Relaxed surfaces of Th4Rh4PbSn (P4/m)

Miller indices refer to the conventional cell with roughly a = 7.8 Å, c = 3.7 Å. A slab's termination, or an adsorbate's site, needn't be the most stable one. Unless it was free, the lattice is the bulk crystal's, which may come from another functional.

A (201) slab with N added as an adsorbate (1 N, 3 Pb, 12 Rh, 3 Sn and 12 Th atoms), relaxed in RPBE with the first 16 atoms held:
31
Lattice="7.91 0 0 0 10.9788 0 0 0 22.6173" pbc="T T F"
Rh 6.684 1.893 7.014
Rh 5.104 7.513 7.017
Th 6.566 9.779 7.028
Th 5.239 4.217 7.056
Pb 0.059 6.452 7.108
Sn 3.938 0.954 7.192
Th 1.376 3.274 7.806
Th 2.648 8.848 7.756
Rh 1.11 0.24 7.87
Rh 2.995 5.626 7.923
Rh 6.906 4.473 9.28
Rh 4.924 9.999 9.282
Th 6.451 1.48 9.713
Th 5.366 6.92 9.724
Sn 3.955 3.75 10.059
Pb 0 9.24 10.059
Th 2.536 0.598 10.386
Th 1.468 6.001 10.429
Rh 2.908 8.554 10.731
Rh 1.043 2.979 10.792
Rh 4.897 1.539 12.055
Rh 6.682 7.311 12.226
Th 5.245 9.628 12.355
Th 6.425 4.234 12.466
Pb 7.866 1.011 12.957
Rh 1.198 5.828 13.05
Th 1.338 8.681 13.105
Rh 2.716 10.871 13.144
Th 2.829 3.354 13.18
Sn 4.005 6.574 13.158
N 4.62 4.468 13.709

A (201) slab with N added as an adsorbate (1 N, 3 Pb, 12 Rh, 3 Sn and 12 Th atoms), relaxed in RPBE with the first 16 atoms held:
31
Lattice="7.91 0 0 0 10.9788 0 0 0 22.6173" pbc="T T F"
Rh 6.684 1.893 7.014
Rh 5.104 7.513 7.017
Th 6.566 9.779 7.028
Th 5.239 4.217 7.056
Pb 0.059 6.452 7.108
Sn 3.938 0.954 7.192
Th 1.376 3.274 7.806
Th 2.648 8.848 7.756
Rh 1.11 0.24 7.87
Rh 2.995 5.626 7.923
Rh 6.906 4.473 9.28
Rh 4.924 9.999 9.282
Th 6.451 1.48 9.713
Th 5.366 6.92 9.724
Sn 3.955 3.75 10.059
Pb 0 9.24 10.059
Th 2.526 0.565 10.428
Th 1.471 6.046 10.419
Rh 1.096 3.108 10.739
Rh 2.988 8.428 10.843
Rh 5.079 1.911 12.207
Rh 6.803 6.875 12.203
Th 6.514 4.243 12.301
Th 5.36 9.713 12.52
Sn 3.947 6.568 12.886
Rh 2.762 0.298 13.047
Th 2.695 3.301 13.082
Rh 1.336 5.513 13.156
Th 1.135 8.848 13.206
Pb 7.825 1.193 13.284
N 7.185 9.818 13.714

A (201) slab with N added as an adsorbate (1 N, 3 Pb, 12 Rh, 3 Sn and 12 Th atoms), relaxed in RPBE with the first 16 atoms held:
31
Lattice="7.91 0 0 0 10.9788 0 0 0 22.6173" pbc="T T F"
Rh 6.684 1.893 7.014
Rh 5.104 7.513 7.017
Th 6.566 9.779 7.028
Th 5.239 4.217 7.056
Pb 0.059 6.452 7.108
Sn 3.938 0.954 7.192
Th 1.376 3.274 7.806
Th 2.648 8.848 7.756
Rh 1.11 0.24 7.87
Rh 2.995 5.626 7.923
Rh 6.906 4.473 9.28
Rh 4.924 9.999 9.282
Th 6.451 1.48 9.713
Th 5.366 6.92 9.724
Sn 3.955 3.75 10.059
Pb 0 9.24 10.059
Th 2.559 0.574 10.437
Th 1.417 5.994 10.388
Rh 1.05 3.061 10.741
Rh 2.945 8.402 10.691
Rh 5.085 1.952 12.221
Rh 6.785 6.961 12.203
Th 6.515 4.215 12.331
Th 5.136 9.597 12.533
Sn 3.962 6.382 12.751
Pb 7.793 0.891 12.922
Th 2.629 3.247 13.117
Rh 1.282 5.502 13.135
Rh 2.666 0.565 13.187
Th 1.544 8.701 13.194
N 3.411 9.578 13.841

A (201) slab (3 Pb, 12 Rh, 3 Sn and 12 Th atoms), relaxed in RPBE with the first 16 atoms held:
30
Lattice="7.91 0 0 0 10.9788 0 0 0 22.6173" pbc="T T F"
Rh 6.684 1.893 7.014
Rh 5.104 7.513 7.017
Th 6.566 9.779 7.028
Th 5.239 4.217 7.056
Pb 0.059 6.452 7.108
Sn 3.938 0.954 7.192
Th 1.376 3.274 7.806
Th 2.648 8.848 7.756
Rh 1.11 0.24 7.87
Rh 2.995 5.626 7.923
Rh 6.906 4.473 9.28
Rh 4.924 9.999 9.282
Th 6.451 1.48 9.713
Th 5.366 6.92 9.724
Sn 3.955 3.75 10.059
Pb 0 9.24 10.059
Th 2.543 0.581 10.39
Th 1.456 6.022 10.408
Rh 1.005 3.026 10.835
Rh 2.982 8.491 10.836
Rh 4.907 1.862 12.19
Rh 6.805 7.253 12.245
Th 6.528 4.225 12.311
Th 5.251 9.63 12.368
Sn 3.968 6.565 12.934
Pb 7.845 1.062 13.013
Th 2.676 3.295 13.058
Rh 1.227 5.603 13.109
Th 1.332 8.704 13.093
Rh 2.789 10.962 13.097
